Relaxed structures: P63/mmc Mo2GaC(10-10) on Fm-3m Al(100)

2 cells of Mo2GaC(10-10) on 10 of Al(100), with [1-210] along [01-3]; the film is strained by +3.2% and −4.0% in the plane and +1.0% along its normal. The learned potential PET-MAD placed the film on the substrate, for up to three pairs of terminations. DFT then relaxed up to 6 Å on each side of the interface, with the rest of the substrate held and the rest of the film rigid, and the same atoms of each slab alone.

The interface (60 Al, 20 C, 20 Ga and 40 Mo atoms), relaxed in r2SCAN+rVV10:
140
Lattice="2.8127 5.6254 0 -11.2508 5.6254 0 0 0 38.4" pbc="T T F"
Al -1.409 1.403 6.604
Al -7.034 4.216 6.604
Al -4.221 4.216 6.604
Al -1.409 4.216 6.604
Al 1.404 4.216 6.604
Al -9.847 7.028 6.604
Al -7.034 7.028 6.604
Al -4.221 7.028 6.604
Al -1.409 7.028 6.604
Al -7.034 9.841 6.604
Al -2.815 2.811 8.633
Al -0.002 2.811 8.633
Al -8.441 5.624 8.633
Al -5.628 5.624 8.633
Al -2.815 5.624 8.633
Al -0.002 5.624 8.633
Al 2.81 5.624 8.633
Al -8.441 8.436 8.633
Al -5.628 8.436 8.633
Al -2.815 8.436 8.633
Al -1.407 1.406 10.647
Al -7.032 4.219 10.647
Al -4.219 4.219 10.647
Al -1.407 4.219 10.647
Al 1.406 4.219 10.647
Al -9.845 7.031 10.647
Al -7.032 7.031 10.647
Al -4.219 7.032 10.647
Al -1.407 7.032 10.647
Al -7.032 9.844 10.647
Al -2.865 2.822 12.602
Al 0.009 2.814 12.6
Al -0.022 5.63 12.607
Al -2.88 5.662 12.639
Al -8.362 8.429 12.642
Al -8.399 11.225 12.624
Al -5.692 2.884 12.72
Al -8.364 5.589 12.684
Al -5.63 5.644 12.742
Al -5.592 8.396 12.687
Al -1.39 1.418 14.516
Al -1.49 4.243 14.49
Al 1.405 4.189 14.532
Al -9.771 7.017 14.523
Al -1.497 7.078 14.531
Al -6.784 9.756 14.663
Al -4.301 4.308 14.755
Al -7.002 6.86 14.931
Al -4.262 7.221 14.933
Al -6.778 4.3 15.979
Al -11.126 5.641 16.294
Al -0.153 5.635 16.286
Al -2.818 2.756 16.426
Al -0.066 2.858 16.507
Al -8.55 8.47 16.566
Al -2.963 5.751 17.02
Al -5.929 8.605 17.29
Al -8.379 5.726 17.587
Al -4.943 3.543 17.883
Ga -1.108 1.217 18.364
Al -5.704 6.141 18.364
Mo -0.919 6.73 18.537
Ga 0.553 4.477 18.57
Mo -8.047 10.231 18.627
Mo -2.033 3.752 18.745
Mo -9.809 7.625 18.759
C -2.511 5.723 19.442
C -3.847 2.929 19.547
C -9.297 5.627 19.514
C -7.932 8.383 19.519
Mo -4.17 4.832 20.367
Mo -7.638 6.528 20.372
Mo -2.747 7.592 20.462
Mo -6.25 9.326 20.475
Ga -0.314 2.808 20.584
Ga 1.158 5.718 20.82
Mo -1.438 5.168 21.237
Mo -2.851 2.429 21.288
Ga -6.615 4.236 21.255
Mo -10.33 6.15 21.271
Ga -5.194 7.085 21.269
Mo -8.994 8.934 21.272
C -1.754 7.109 22.142
C -3.125 4.307 22.169
C -8.677 7.064 22.172
C -7.242 9.842 22.157
Ga -0.965 1.481 23.105
Mo -4.797 3.396 23.074
Ga 0.414 4.249 23.097
Mo -8.385 5.188 23.071
Mo -3.413 6.164 23.062
Mo -7.004 7.949 23.068
Mo -2.079 3.772 23.942
Ga -5.902 5.674 23.927
Mo -0.673 6.584 23.942
Mo -9.721 7.582 23.942
Ga -4.496 8.487 23.927
Mo -8.315 10.395 23.942
C -3.788 2.861 24.826
C -9.415 5.676 24.826
C -2.382 5.674 24.826
C -8.009 8.489 24.826
Ga -0.275 2.866 25.732
Mo -4.095 4.764 25.711
Ga 1.132 5.679 25.732
Mo -7.709 6.584 25.71
Mo -2.688 7.577 25.711
Mo -6.303 9.397 25.71
Mo -2.727 2.33 26.562
Ga -6.604 4.27 26.576
Mo -1.321 5.143 26.562
Mo -10.479 6.209 26.558
Ga -5.198 7.082 26.576
Mo -9.072 9.022 26.558
C -2.976 4.214 27.505
C -1.57 7.026 27.505
C -8.824 7.139 27.506
C -7.417 9.952 27.506
Mo -4.745 3.342 28.312
Mo -8.46 5.2 28.314
Mo -3.339 6.155 28.312
Mo -7.054 8.012 28.314
Ga -0.981 1.462 28.618
Ga 0.425 4.275 28.618
Ga -5.898 5.677 28.973
Ga -4.492 8.489 28.973
Mo -2.123 3.788 29.286
Mo -0.717 6.601 29.286
Mo -9.677 7.567 29.287
Mo -8.27 10.38 29.287
C -3.758 2.848 30.276
C -9.447 5.693 30.277
C -2.352 5.66 30.276
C -8.04 8.506 30.277
Mo -4.229 4.842 30.732
Mo -7.571 6.512 30.725
Mo -2.823 7.655 30.732
Mo -6.165 9.325 30.725
Ga -6.602 4.272 31.846
Ga -5.196 7.085 31.846

The strained slab of P63/mmc Mo2GaC(10-10) alone (20 C, 20 Ga and 40 Mo atoms), relaxed in r2SCAN+rVV10:
80
Lattice="2.8127 5.6254 0 -11.2508 5.6254 0 0 0 28" pbc="T T F"
Ga -0.975 1.456 7.066
Ga 0.431 4.269 7.066
Mo -2.016 3.735 8.049
Mo -0.609 6.548 8.049
Mo -9.779 7.616 8.049
Mo -8.373 10.429 8.049
C -3.849 2.893 8.557
C -9.353 5.645 8.557
C -2.442 5.706 8.557
C -7.947 8.458 8.557
Mo -4.066 4.76 9.57
Mo -7.728 6.59 9.57
Mo -2.66 7.573 9.57
Mo -6.322 9.403 9.57
Ga -0.272 2.863 9.696
Ga 1.134 5.676 9.696
Ga -6.601 4.269 10.286
Ga -5.194 7.082 10.286
Mo -2.829 2.384 10.476
Mo -1.422 5.196 10.476
Mo -10.373 6.155 10.476
Mo -8.966 8.967 10.476
C -3.174 4.315 11.315
C -8.621 7.036 11.315
C -1.768 7.127 11.315
C -7.215 9.849 11.315
Ga -0.975 1.457 12.192
Ga 0.432 4.269 12.192
Mo -4.843 3.39 12.264
Mo -8.358 5.146 12.263
Mo -3.437 6.203 12.264
Mo -6.952 7.959 12.263
Mo -2.076 3.771 13.115
Ga -5.899 5.674 13.1
Mo -0.67 6.584 13.115
Mo -9.717 7.581 13.115
Ga -4.492 8.486 13.1
Mo -8.311 10.394 13.115
C -3.785 2.86 13.998
C -9.412 5.676 13.999
C -2.378 5.673 13.998
C -8.005 8.488 13.999
Ga -0.271 2.865 14.905
Mo -4.091 4.764 14.884
Ga 1.135 5.678 14.905
Mo -7.706 6.583 14.883
Mo -2.685 7.576 14.884
Mo -6.299 9.396 14.883
Mo -2.724 2.329 15.735
Ga -6.601 4.269 15.749
Mo -1.317 5.142 15.735
Mo -10.475 6.208 15.731
Ga -5.195 7.082 15.749
Mo -9.069 9.021 15.731
C -2.973 4.213 16.678
C -1.567 7.026 16.678
C -8.82 7.138 16.679
C -7.414 9.951 16.679
Mo -4.742 3.341 17.485
Mo -8.457 5.199 17.487
Mo -3.335 6.154 17.485
Mo -7.05 8.012 17.487
Ga -0.978 1.462 17.791
Ga 0.429 4.274 17.791
Ga -5.895 5.676 18.146
Ga -4.489 8.489 18.146
Mo -2.12 3.788 18.459
Mo -0.714 6.6 18.459
Mo -9.673 7.567 18.46
Mo -8.267 10.379 18.46
C -3.755 2.847 19.449
C -9.443 5.692 19.45
C -2.349 5.66 19.449
C -8.037 8.505 19.45
Mo -4.225 4.841 19.905
Mo -7.567 6.511 19.898
Mo -2.819 7.654 19.905
Mo -6.161 9.324 19.898
Ga -6.598 4.271 21.019
Ga -5.192 7.084 21.019
